Relaxed structures: Fm-3m SrO(100) on Pnma Ba3GeO(010)

9 cells of SrO(100) on 2 of Ba3GeO(010), with [01-1] along [101]; the film is strained by −1.8% and −2.8% in the plane and +1.4% along its normal. The learned potential PET-MAD placed the film on the substrate, for up to three pairs of terminations. DFT then relaxed up to 6 Å on each side of the interface, with the rest of the substrate held and the rest of the film rigid, and the same atoms of each slab alone.

The interface (60 Ba, 20 Ge, 83 O and 63 Sr atoms), relaxed in r2SCAN+rVV10:
226
Lattice="7.5074 7.5859 0 -7.5074 7.5859 0 0 0 57.6" pbc="T T F"
O -3.362 3.684 6.597
O -3.362 11.27 6.597
Ba -2.309 9.255 6.659
Ba 5.199 9.255 6.659
Ba -1.814 5.381 6.766
Ba -1.814 12.967 6.766
Ba 2.91 3.92 8.736
Ba 2.91 11.506 8.736
Ge -0.3 3.423 8.894
Ba -6.844 7.733 8.917
Ba 0.664 7.733 8.917
Ge -0.3 11.009 8.894
Ge -3.646 7.307 8.993
Ge 3.862 7.307 8.993
Ba -1.664 5.399 11.124
Ba -2.174 9.232 11.149
Ba 5.333 9.232 11.149
Ba -1.664 12.985 11.124
O -7.45 7.572 11.479
O 0.057 7.572 11.479
O 3.684 3.782 11.573
O 3.684 11.368 11.573
Ba 1.61 2.164 11.969
Ba -5.364 5.957 11.969
Ba 2.143 5.957 11.969
Ba 1.61 9.75 11.969
Ba -3.212 3.687 14.242
Ge 0.071 4.029 14.242
Ba -0.542 7.48 14.242
Ba 6.965 7.48 14.242
Ge -3.825 7.822 14.242
Ge 3.682 7.822 14.242
Ba -3.212 11.273 14.242
Ge 0.071 11.615 14.242
Ba 1.61 2.164 16.514
Ba -5.364 5.957 16.514
Ba 2.143 5.957 16.514
Ba 1.61 9.75 16.514
O 0 0 16.917
O -3.754 3.793 16.917
O 3.754 3.793 16.917
O 0 7.586 16.917
Ba -1.611 5.422 17.319
Ba -2.143 9.215 17.319
Ba 5.364 9.215 17.319
Ba -1.611 13.008 17.319
Ge -0.071 3.557 19.592
Ba 3.212 3.899 19.592
Ge -3.683 7.35 19.592
Ge 3.825 7.35 19.592
Ba -6.965 7.692 19.592
Ba 0.542 7.692 19.592
Ge -0.071 11.143 19.592
Ba 3.212 11.485 19.592
Ba -1.611 5.422 21.865
Ba -2.143 9.215 21.865
Ba 5.364 9.215 21.865
Ba -1.611 13.008 21.865
O 0 0 22.267
O -3.754 3.793 22.267
O 3.754 3.793 22.267
O 0 7.586 22.267
Ba 1.61 2.164 22.67
Ba -5.364 5.957 22.67
Ba 2.143 5.957 22.67
Ba 1.61 9.75 22.67
Ba -3.212 3.687 24.942
Ge 0.071 4.029 24.942
Ba -0.542 7.48 24.942
Ba 6.965 7.48 24.942
Ge -3.825 7.822 24.942
Ge 3.682 7.822 24.942
Ba -3.212 11.273 24.942
Ge 0.071 11.615 24.942
Ba 1.61 2.164 27.215
Ba -5.364 5.957 27.215
Ba 2.143 5.957 27.215
Ba 1.61 9.75 27.215
O 3.713 3.769 27.576
O 3.708 11.406 27.613
O -7.467 7.624 27.736
O 0.031 7.565 27.659
Ba -1.694 5.427 28.044
Ba -2.19 9.272 27.986
Ba -1.664 13.014 28.005
Ba 5.317 9.266 28.132
Ge 3.767 7.152 30.096
Ge -0.229 11.02 30.144
Ba 0.557 7.583 30.175
Ge -0.192 3.53 30.298
Ge -3.613 7.401 30.287
Ba -6.865 7.896 30.287
Ba 2.866 11.731 30.388
Ba 3.111 3.852 30.651
Ba -1.561 13.216 32.317
Ba -1.832 5.058 32.543
Ba -1.899 9.269 32.478
Ba 4.117 8.996 32.678
O 3.699 11.317 32.704
O -2.89 11.371 32.891
O 5.642 6.584 35.056
Sr 3.094 11.653 35.088
Sr 0.663 3.991 35.324
O -1.839 4.064 35.335
Sr 3.093 6.452 35.329
O -1.853 9.046 35.266
O 3.19 9.016 35.261
Sr -4.426 9.088 35.317
Sr -1.973 11.572 35.341
O 0.598 6.544 35.45
Sr 0.669 9.093 35.369
Sr 0.674 14.124 35.4
O -4.361 6.56 35.531
Sr 5.727 9.097 35.536
O 0.574 11.611 35.479
O 0.64 1.466 35.556
Sr -1.891 6.578 35.591
O 3.066 4.003 35.654
O 3.157 6.564 37.917
O 0.63 9.057 37.906
Sr 3.126 9.088 37.939
Sr 0.643 11.596 37.949
O 0.595 14.128 37.942
Sr 0.668 1.493 38.016
Sr -1.893 4.019 37.975
O 0.591 4.014 37.976
Sr 3.112 4 38.023
Sr -4.4 6.519 37.995
Sr 0.656 6.526 37.982
Sr 5.629 6.513 37.994
O -1.867 6.557 38.007
O -4.347 9.05 37.968
Sr -1.878 9.099 37.987
O 5.633 9.051 37.961
O -1.88 11.606 37.978
O 3.142 11.574 37.998
O 0.628 1.481 40.583
O -1.874 4.01 40.583
Sr 0.628 4.01 40.583
O 3.131 4.01 40.583
O -4.377 6.538 40.583
Sr -1.874 6.538 40.583
O 0.628 6.538 40.583
Sr 3.131 6.538 40.583
O 5.633 6.538 40.583
Sr -4.377 9.067 40.583
O -1.874 9.067 40.583
Sr 0.628 9.067 40.583
O 3.131 9.067 40.583
Sr 5.633 9.067 40.583
Sr -1.874 11.596 40.583
O 0.628 11.596 40.583
Sr 3.131 11.596 40.583
Sr 0.628 14.124 40.583
Sr 0.628 1.481 43.194
Sr -1.874 4.01 43.194
O 0.628 4.01 43.194
Sr 3.131 4.01 43.194
Sr -4.377 6.538 43.194
O -1.874 6.538 43.194
Sr 0.628 6.538 43.194
O 3.131 6.538 43.194
Sr 5.633 6.538 43.194
O -4.377 9.067 43.194
Sr -1.874 9.067 43.194
O 0.628 9.067 43.194
Sr 3.131 9.067 43.194
O 5.633 9.067 43.194
O -1.874 11.596 43.194
Sr 0.628 11.596 43.194
O 3.131 11.596 43.194
O 0.628 14.124 43.194
O 0.628 1.481 45.806
O -1.874 4.01 45.806
Sr 0.628 4.01 45.806
O 3.131 4.01 45.806
O -4.377 6.538 45.806
Sr -1.874 6.538 45.806
O 0.628 6.538 45.806
Sr 3.131 6.538 45.806
O 5.633 6.538 45.806
Sr -4.377 9.067 45.806
O -1.874 9.067 45.806
Sr 0.628 9.067 45.806
O 3.131 9.067 45.806
Sr 5.633 9.067 45.806
Sr -1.874 11.596 45.806
O 0.628 11.596 45.806
Sr 3.131 11.596 45.806
Sr 0.628 14.124 45.806
Sr 0.628 1.481 48.417
Sr -1.875 4.01 48.417
O 0.627 4.009 48.411
Sr 3.13 4.01 48.417
Sr -4.377 6.538 48.417
O -1.875 6.537 48.411
Sr 0.628 6.538 48.417
O 3.13 6.537 48.411
Sr 5.633 6.538 48.417
O -4.378 9.066 48.411
Sr -1.875 9.067 48.417
O 0.627 9.066 48.411
Sr 3.13 9.067 48.417
O 5.632 9.066 48.411
O -1.875 11.595 48.411
Sr 0.628 11.595 48.417
O 3.13 11.595 48.411
O 0.627 14.123 48.411
O 0.627 1.474 50.924
O -1.875 4.003 50.924
O 3.13 4.003 50.924
O -4.378 6.532 50.924
O 0.627 6.532 50.924
O 5.632 6.532 50.924
O -1.875 9.06 50.924
O 3.13 9.06 50.924
O 0.627 11.589 50.924
Sr 0.627 4.007 51.008
Sr -1.875 6.535 51.008
Sr 3.13 6.535 51.008
Sr -4.377 9.064 51.008
Sr 0.627 9.064 51.008
Sr 5.632 9.064 51.008
Sr -1.875 11.593 51.008
Sr 3.13 11.593 51.008
Sr 0.627 14.121 51.008

The strained slab of Fm-3m SrO(100) alone (63 O and 63 Sr atoms), relaxed in r2SCAN+rVV10:
126
Lattice="7.5074 7.5859 0 -7.5074 7.5859 0 0 0 28.8" pbc="T T F"
Sr 0.626 3.996 6.609
Sr -1.876 6.525 6.609
Sr 3.128 6.525 6.608
Sr -4.379 9.054 6.608
Sr 0.626 9.054 6.61
Sr 5.631 9.054 6.609
Sr -1.877 11.582 6.609
Sr 3.128 11.582 6.608
Sr 0.626 14.111 6.608
O 0.626 1.467 6.674
O -1.877 3.995 6.674
O 3.128 3.995 6.674
O -4.379 6.524 6.674
O 0.626 6.524 6.675
O 5.631 6.524 6.674
O -1.877 9.053 6.674
O 3.129 9.053 6.674
O 0.626 11.582 6.675
Sr 0.626 1.468 9.19
Sr -1.877 3.997 9.19
O 0.626 3.997 9.163
Sr 3.128 3.997 9.19
Sr -4.379 6.526 9.19
O -1.877 6.526 9.163
Sr 0.626 6.526 9.19
O 3.128 6.526 9.163
Sr 5.631 6.526 9.19
O -4.379 9.054 9.163
Sr -1.877 9.055 9.191
O 0.626 9.054 9.163
Sr 3.128 9.055 9.19
O 5.631 9.054 9.163
O -1.877 11.583 9.163
Sr 0.626 11.584 9.19
O 3.128 11.583 9.163
O 0.626 14.112 9.163
O 0.627 1.47 11.79
O -1.876 3.998 11.79
Sr 0.627 3.998 11.79
O 3.129 3.998 11.79
O -4.378 6.527 11.79
Sr -1.876 6.527 11.79
O 0.627 6.527 11.79
Sr 3.129 6.527 11.79
O 5.632 6.527 11.79
Sr -4.378 9.056 11.79
O -1.876 9.056 11.79
Sr 0.627 9.056 11.79
O 3.129 9.056 11.79
Sr 5.632 9.056 11.79
Sr -1.876 11.584 11.79
O 0.627 11.584 11.79
Sr 3.129 11.584 11.79
Sr 0.627 14.113 11.79
Sr 0.627 1.47 14.401
Sr -1.876 3.998 14.401
O 0.627 3.998 14.401
Sr 3.129 3.998 14.401
Sr -4.378 6.527 14.401
O -1.876 6.527 14.401
Sr 0.627 6.527 14.401
O 3.129 6.527 14.401
Sr 5.632 6.527 14.401
O -4.378 9.056 14.401
Sr -1.876 9.056 14.401
O 0.627 9.056 14.401
Sr 3.129 9.056 14.401
O 5.632 9.056 14.401
O -1.876 11.584 14.401
Sr 0.627 11.584 14.401
O 3.129 11.584 14.401
O 0.627 14.113 14.401
O 0.627 1.47 17.013
O -1.876 3.998 17.013
Sr 0.627 3.998 17.013
O 3.129 3.998 17.013
O -4.378 6.527 17.013
Sr -1.876 6.527 17.013
O 0.627 6.527 17.013
Sr 3.129 6.527 17.013
O 5.632 6.527 17.013
Sr -4.378 9.056 17.013
O -1.876 9.056 17.013
Sr 0.627 9.056 17.013
O 3.129 9.056 17.013
Sr 5.632 9.056 17.013
Sr -1.876 11.584 17.013
O 0.627 11.584 17.013
Sr 3.129 11.584 17.013
Sr 0.627 14.113 17.013
Sr 0.626 1.47 19.624
Sr -1.876 3.998 19.624
O 0.626 3.997 19.618
Sr 3.129 3.998 19.624
Sr -4.379 6.527 19.624
O -1.877 6.526 19.618
Sr 0.626 6.527 19.624
O 3.128 6.526 19.618
Sr 5.631 6.527 19.624
O -4.379 9.055 19.618
Sr -1.876 9.056 19.624
O 0.626 9.055 19.618
Sr 3.129 9.056 19.624
O 5.631 9.055 19.618
O -1.877 11.583 19.618
Sr 0.626 11.584 19.624
O 3.128 11.583 19.618
O 0.626 14.112 19.618
O 0.625 1.463 22.131
O -1.877 3.992 22.131
O 3.128 3.992 22.131
O -4.38 6.521 22.131
O 0.625 6.521 22.131
O 5.63 6.52 22.131
O -1.877 9.049 22.131
O 3.128 9.049 22.131
O 0.625 11.578 22.131
Sr 0.626 3.995 22.215
Sr -1.877 6.524 22.215
Sr 3.128 6.524 22.215
Sr -4.379 9.053 22.215
Sr 0.626 9.053 22.215
Sr 5.631 9.053 22.215
Sr -1.877 11.581 22.215
Sr 3.128 11.581 22.215
Sr 0.626 14.11 22.215
